Relaxed crystal structures

Cs2GeO3 (Cmcm), relaxed in r2SCAN+rVV10:
{"group": "Cmcm", "cell": {"a": 13.085, "b": 6.786, "c": 5.883}, "sites": [["Cs", "8g", 0.1571, 0.2924, 0.25], ["Ge", "4c", 0, 0.8422, 0.25], ["O", "4a", 0, 0, 0], ["O", "8g", 0.1147, 0.7187, 0.25]]}

K2GeO3 (Cmc21), relaxed in r2SCAN+rVV10:
{"group": "Cmc2_1", "cell": {"a": 11.856, "b": 6.786, "c": 5.305}, "sites": [["K", "8b", 0.1625, 0.3371, 0.03], ["Ge", "4a", 0, 0.1503, 0.5651], ["O", "8b", 0.1246, 0.2765, 0.5196], ["O", "4a", 0, 0.0799, 0.8974]]}

K2HfO3 (Cmc21), relaxed in r2SCAN+rVV10:
{"group": "Cmc2_1", "cell": {"a": 10.355, "b": 6.94, "c": 5.788}, "sites": [["K", "8b", 0.1628, 0.6386, 0.24], ["Hf", "4a", 0, 0.0907, 0.2724], ["O", "8b", 0.1288, 0.0216, 1.0087], ["O", "4a", 0, 0.3586, 0.3358]]}

K2HfO3 (P63/mcm), relaxed in r2SCAN+rVV10:
{"group": "P6_3/mcm", "cell": {"a": 6.179, "c": 5.738}, "sites": [["K", "4d", "1/3", "2/3", 0], ["Hf", "2b", 0, 0, 0], ["O", "6g", 0.253, 0, 0.25]]}

Cs2GeO3 (C2/m), relaxed in r2SCAN+rVV10:
{"group": "C2/m", "cell": {"a": 12.119, "b": 6.312, "c": 8.498, "beta": 127.03}, "sites": [["Cs", "4i", 0.4419, 0, 0.6656], ["Cs", "4i", 0.1879, 0, 0.793], ["Ge", "4i", 0.1188, 0, 0.1823], ["O", "4i", 0.1186, 0, 0.3843], ["O", "4i", 0.2746, 0, 0.2193], ["O", "4g", 0, 0.2028, 0]]}

Cs2GeO3 (C2/m), relaxed in r2SCAN+rVV10:
{"group": "C2/m", "cell": {"a": 10.898, "b": 6.604, "c": 8.155, "beta": 103.78}, "sites": [["Cs", "4i", 0.3859, 0, 0.1348], ["Cs", "4i", 0.1902, 0, 0.6124], ["Ge", "4i", 0.0656, 0, 0.1597], ["O", "8j", 0.1084, 0.2227, 0.2653], ["O", "4i", 0.1033, 0, 0.9505]]}
